Relaxed point defects in Cu4Si (I4/m)

Each is one defect in a periodic cell, named by the atoms that it adds and removes. Nearby atoms may have rearranged, and its site needn't be the most stable one. Unless it was free, the lattice is the bulk crystal's, which may come from another functional.

One interstitial B atom (BCu60Si15), relaxed in r2SCAN with the lattice free:
76
Lattice="-2.7907 -8.4237 5.5484 8.4694 -2.8403 5.5484 2.7907 8.4237 5.5484" pbc="T T T"
Cu 0.627 -1.728 1.817
Cu 1.716 0.618 1.862
Cu 1.157 -3.427 3.68
Cu 4.474 -2.191 3.663
Cu 2.168 -1.108 3.656
Cu 3.37 1.152 3.67
Cu 1.036 2.196 3.653
Cu 2.181 4.469 3.668
Cu -1.632 -6.168 5.531
Cu 1.704 -5.027 5.531
Cu -0.592 -3.913 5.531
Cu 5.078 -3.854 5.531
B 6.978 -3.005 5.531
Si 2.823 -2.834 5.531
Cu 0.634 -1.694 5.531
Cu 5.936 -1.343 5.531
Cu 3.701 -0.564 5.531
Cu 1.585 0.645 5.531
Cu 4.996 1.63 5.531
Si 2.798 2.781 5.531
Cu 3.879 4.968 5.531
Cu 7.783 -1.23 7.26
Cu 2.221 -6.713 7.364
Si 5.639 -5.712 7.41
Si 0.008 -5.597 7.378
Cu 3.471 -4.506 7.364
Cu 1.157 -3.427 7.383
Cu 4.474 -2.191 7.4
Cu 2.168 -1.108 7.407
Cu 3.37 1.152 7.392
Cu 1.036 2.196 7.41
Cu 6.727 2.194 7.381
Cu 4.502 3.407 7.38
Cu 2.181 4.469 7.394
Si 5.65 5.575 7.384
Cu 6.688 -3.53 7.485
Si 5.584 0.051 7.45
Si 2.793 -8.372 9.161
Cu 6.241 -7.364 9.238
Cu 3.936 -6.23 9.23
Cu 1.712 -5.017 9.231
Si 2.859 -2.849 9.227
Si 8.433 -2.847 9.199
Cu 0.627 -1.728 9.246
Cu 6.248 -1.723 9.216
Cu 3.958 -0.608 9.231
Cu 1.716 0.618 9.201
Cu 7.291 0.56 9.207
Cu 5.012 1.711 9.247
Si 8.43 2.712 9.201
Si 2.799 2.827 9.233
Cu 6.262 3.918 9.247
Cu 7.375 -5.076 9.253
Cu 5.037 -3.97 9.269
Cu 4.569 -7.776 11.08
Si 5.661 -5.631 11.08
Cu 3.418 -4.521 11.08
Cu 6.802 -3.449 11.08
Cu 4.579 -2.227 11.08
Cu 2.332 -1.262 11.08
Cu 7.8 -1.136 11.08
Si 0.432 0.001 11.08
Si 5.632 -0.001 11.08
Cu 9.052 1.049 11.08
Cu 3.421 1.089 11.08
Cu 6.787 2.202 11.08
Cu 10.109 3.342 11.08
Cu 6.241 -7.364 12.922
Cu 7.375 -5.076 12.907
Cu 5.037 -3.97 12.89
Cu 6.248 -1.723 12.943
Cu 3.958 -0.608 12.929
Si 8.433 -2.847 12.961
Cu 7.291 0.56 12.952
Cu 6.688 -3.53 14.675
Cu 7.783 -1.23 14.899
